Relaxed structures from a DFT study of an interstitial N2 molecule in amorphous In-Ga-Zn oxide (In:Ga:Zn = 3:1:1)

They can include metastable forms and reference structures, such as a clean host or a free molecule. Learned potentials proposed many of the starting structures, and made any amorphous part.

A periodic cell (Ga14In42N2O98Zn14), relaxed in r2SCAN:
170
Lattice="13.0419 0 0 0 13.0419 0 0 0 13.0419" pbc="T T T"
In 4.772 0.661 0.006
O 13.032 12.23 0.102
In 7.923 12.604 0.128
O 3.025 4.236 0.162
O 1.688 6.933 0.192
In 6.843 9.674 0.362
O 9.947 12.338 0.504
O 9.053 9.488 0.741
O 11.305 1.596 0.783
In 5.033 4.45 0.774
O 4.995 6.571 0.804
O 7.501 4.458 0.922
In 12.924 6.076 0.948
In 3.328 8.157 0.896
O 11.288 4.608 1.032
O 6.181 11.646 0.985
O 5.649 2.454 1.128
O 1.377 2.295 1.251
Ga 9.433 4.863 1.341
In 1.448 11.016 1.321
In 12.493 2.99 1.738
O 3.889 0.512 1.832
O 8.072 1.016 1.783
In 6.894 6.848 1.883
Ga 7.426 2.808 1.954
O 9.092 6.58 2.044
Zn 2.335 3.921 2.061
O 3.326 10.17 2.064
In 9.955 10.769 2.085
O 6.606 8.864 2.37
Zn 2.081 1.017 2.497
In 10.079 1.219 2.532
O 9.267 3.372 2.497
O 0.616 4.652 2.487
O 12.841 10.35 2.539
In 4.737 11.727 2.476
O 4.073 4.221 2.729
O 12.734 7.159 2.773
O 3.154 7.407 2.818
O 1.514 12.356 2.908
In 4.714 2.054 3.211
O 10.873 12.381 3.223
O 8.281 11.409 3.341
O 10.33 9.259 3.521
Zn 7.442 0.231 3.603
O 11.646 2.334 3.567
O 6.629 2.727 3.647
O 6.265 5.883 3.614
Zn 9.655 7.48 3.585
In 12.35 8.904 3.845
O 5.571 0.122 3.851
Ga 0.068 5.753 3.89
In 3.542 9.145 3.887
In 12.824 12.04 3.892
O 2.815 1.973 4.014
In 4.154 5.943 3.997
In 7.126 9.839 4.167
O 5.083 10.54 4.267
Zn 10.343 3.753 4.358
O 9.03 0.853 4.585
O 11.514 5.305 4.665
In 6.647 4.291 5.013
O 1.53 5.767 5.061
In 9.774 11.918 5.144
O 1.959 9.7 5.152
O 8.682 4.016 5.345
Zn 12.369 1.958 5.379
O 3.761 7.571 5.375
O 9.52 7.35 5.496
Zn 4.99 12.135 5.478
O 0.357 0.254 5.591
O 4.664 4.607 5.575
O 12.761 7.906 5.578
O 11.756 11.2 5.616
O 6.737 8.427 5.653
O 8.427 10.523 5.93
In 2.316 1.33 5.967
O 0.893 2.869 5.988
In 1.76 7.735 6.042
O 3.155 12.48 5.957
Zn 8.667 5.761 6.199
O 10.896 2.685 6.339
Ga 1.169 4.573 6.432
In 11.338 6.628 6.372
In 8.958 1.881 6.468
Zn 5.044 8.512 6.461
Ga 2.596 10.844 6.502
Zn 8.458 8.689 6.567
O 6.256 12.808 6.7
O 4.095 2.13 6.835
O 6.97 2.515 6.941
Ga 12.821 12.052 6.897
O 6.989 5.558 7.092
Ga 4.152 3.974 7.2
O 4.2 10.203 7.156
O 9.345 12.893 7.21
Zn 7.704 11.714 7.312
Ga 5.635 1.302 7.42
O 12.755 5.255 7.388
O 1.09 10.922 7.547
O 10.011 5.442 7.584
O 2.46 4.471 7.713
O 1.688 7.45 8.055
In 11.213 3.735 8.172
O 4.637 7.74 8.256
O 12.167 12.939 8.34
O 11.373 7.756 8.386
O 8.336 8.065 8.379
In 7.358 3.96 8.46
O 1.835 1.231 8.624
O 9.275 2.8 8.618
In 6.522 6.941 8.643
O 5.207 4.174 8.689
O 6.896 10.899 8.888
Zn 1.617 3.174 8.962
In 12.997 6.548 9.034
In 4.932 9.898 9.128
O 5.269 1.007 9.222
O 9.973 10.507 9.179
In 10.272 12.566 9.168
O 12.715 2.774 9.251
In 9.678 6.577 9.35
Ga 3.008 7.589 9.369
Zn 1.296 10.324 9.401
Ga 0.041 0.951 9.635
Ga 11.138 9.175 9.589
In 3.304 0.25 9.757
O 11.359 5.331 9.949
O 7.823 5.647 9.856
O 2.971 9.382 9.946
O 8.544 0.278 10.101
In 8.157 9.591 10.071
O 6.301 8.455 10.223
O 12.832 9.373 10.212
O 1.558 12.059 10.217
Ga 8.77 2.071 10.293
In 6.529 12.503 10.296
O 7.106 2.954 10.368
O 4.539 11.613 10.391
In 4.846 3.22 10.502
O 2.643 3.82 10.499
O 1.214 6.932 10.548
O 3.838 6.662 10.744
O 9.824 8.261 10.739
O 11.433 0.298 10.829
O 0.811 1.249 11.374
O 3.752 1.625 11.491
O 9.56 3.113 11.575
In 7.794 4.517 11.749
In 2.308 5.565 11.703
O 7.528 10.895 11.685
In 11.26 4.375 11.819
O 5.669 4.779 11.784
In 5.545 7.19 11.817
Zn 3.512 10.446 11.804
Ga 1.313 12.602 11.945
O 6.557 0.612 12.036
In 0.469 8.348 11.958
N 10.874 10.522 11.986
In 1.861 2.75 12.229
O 0.292 4.419 12.364
O 9.498 5.601 12.489
N 11.704 10.141 12.592
Ga 11.45 0.152 12.69
O 4.765 9.104 12.662
O 11.816 7.407 12.789
O 1.853 9.598 12.838
O 2.89 12.131 12.796
O 7.381 7.57 12.856
In 9.64 7.697 12.884

A periodic cell (Ga14In42N2O98Zn14), relaxed in HSE06:
170
Lattice="13.0419 0 0 0 13.0419 0 0 0 13.0419" pbc="T T T"
O 3.027 4.238 0.13
O 13.022 12.214 0.085
In 7.913 12.59 0.129
O 1.689 6.93 0.197
In 6.868 9.653 0.367
O 9.921 12.301 0.487
O 9.055 9.462 0.742
O 11.296 1.554 0.819
In 5.021 4.47 0.767
O 5.008 6.574 0.802
O 7.528 4.422 0.89
In 12.918 6.059 0.931
In 3.314 8.177 0.898
O 11.281 4.586 1.008
O 6.262 11.586 1.035
O 5.639 2.481 1.114
O 1.356 2.323 1.213
Ga 9.429 4.854 1.334
In 1.453 11.041 1.33
In 12.471 2.971 1.738
O 3.919 0.506 1.802
O 8.083 1.014 1.784
Ga 7.442 2.802 1.938
In 6.896 6.856 1.875
Zn 2.325 3.938 2.03
O 9.072 6.553 2.054
O 3.32 10.207 2.081
In 9.891 10.764 2.098
Zn 2.104 1.042 2.433
O 6.66 8.851 2.385
In 4.767 11.723 2.442
O 9.271 3.37 2.502
O 0.594 4.634 2.472
In 10.08 1.203 2.557
O 12.968 10.323 2.64
O 4.059 4.25 2.71
O 12.724 7.117 2.757
O 3.196 7.44 2.811
O 1.423 12.44 2.851
In 4.732 2.055 3.176
O 10.86 12.347 3.22
O 8.274 11.394 3.378
O 10.354 9.236 3.475
Zn 7.45 0.221 3.603
O 11.637 2.329 3.569
O 6.624 2.741 3.619
O 6.271 5.884 3.596
Zn 9.636 7.476 3.584
O 5.572 0.125 3.812
In 12.348 8.852 3.813
Ga 0.056 5.721 3.881
In 3.524 9.168 3.892
In 12.81 12.028 3.909
O 2.845 1.98 3.96
In 4.178 5.958 3.983
In 7.107 9.837 4.182
O 5.081 10.54 4.245
Zn 10.323 3.752 4.359
O 9.036 0.842 4.604
O 11.512 5.295 4.675
In 6.657 4.298 4.976
O 1.503 5.765 5.059
O 1.986 9.683 5.196
In 9.773 11.922 5.168
Zn 12.366 1.968 5.387
O 8.662 4.022 5.353
O 3.751 7.563 5.359
Zn 4.979 12.15 5.441
O 9.524 7.339 5.498
O 0.361 0.26 5.593
O 4.694 4.608 5.559
O 12.76 7.906 5.569
O 11.742 11.251 5.646
O 6.73 8.45 5.671
In 2.329 1.325 5.88
O 0.917 2.866 5.942
O 8.44 10.524 5.938
O 3.144 12.471 5.926
In 1.757 7.72 6.041
Zn 8.669 5.754 6.229
O 10.883 2.68 6.354
Ga 1.163 4.565 6.424
In 11.348 6.631 6.365
In 8.957 1.867 6.492
Zn 5.022 8.505 6.463
Ga 2.602 10.848 6.525
Zn 8.466 8.689 6.564
O 6.266 12.805 6.648
O 4.097 2.1 6.797
Ga 12.827 12.081 6.917
O 6.981 2.488 6.968
O 6.992 5.562 7.126
Ga 4.157 3.939 7.161
O 4.198 10.204 7.181
O 9.339 12.899 7.237
Zn 7.692 11.714 7.309
Ga 5.635 1.275 7.407
O 12.761 5.254 7.39
O 10.039 5.466 7.585
O 1.094 10.946 7.559
O 2.47 4.438 7.678
O 1.706 7.415 8.048
In 11.199 3.744 8.171
O 4.665 7.738 8.264
O 11.392 7.769 8.41
O 8.349 8.075 8.387
O 12.163 12.943 8.369
In 7.331 3.952 8.464
O 9.264 2.826 8.622
O 1.827 1.228 8.683
O 5.186 4.118 8.669
In 6.551 6.96 8.651
Zn 1.626 3.168 8.947
O 6.894 10.9 8.896
In 12.997 6.544 9.029
In 4.933 9.904 9.14
O 5.268 0.926 9.188
O 12.706 2.792 9.23
O 9.975 10.516 9.218
In 10.267 12.567 9.194
In 9.685 6.587 9.347
Ga 3.03 7.59 9.351
Zn 1.292 10.328 9.414
Ga 0.03 0.983 9.639
Ga 11.138 9.182 9.62
In 3.314 0.246 9.767
O 11.353 5.344 9.946
O 7.835 5.649 9.851
O 2.977 9.371 9.932
O 8.535 0.298 10.108
In 8.157 9.599 10.075
O 6.306 8.457 10.228
O 1.615 12.039 10.245
Ga 8.757 2.089 10.288
O 12.822 9.402 10.26
In 6.528 12.494 10.299
O 7.089 2.967 10.376
O 4.547 11.599 10.408
In 4.808 3.295 10.515
O 2.619 3.855 10.495
O 1.195 6.937 10.548
O 3.835 6.669 10.745
O 9.816 8.261 10.743
O 11.415 0.312 10.844
O 0.805 1.253 11.375
O 3.756 1.668 11.458
O 9.558 3.137 11.558
In 7.795 4.528 11.737
In 2.303 5.59 11.698
O 7.537 10.883 11.686
In 11.244 4.401 11.807
O 5.672 4.799 11.786
In 5.532 7.215 11.824
Zn 3.506 10.467 11.814
Ga 1.302 12.607 11.945
In 0.479 8.34 11.961
N 11.025 10.453 12.014
O 6.53 0.568 12.054
In 1.817 2.786 12.201
O 0.274 4.441 12.34
O 9.495 5.615 12.487
Ga 11.432 0.128 12.7
O 4.754 9.105 12.682
O 11.826 7.403 12.787
N 11.653 10.1 12.831
O 2.874 12.149 12.806
O 7.372 7.569 12.854
In 9.642 7.694 12.872
O 1.84 9.594 12.865
In 4.751 0.742 13.023
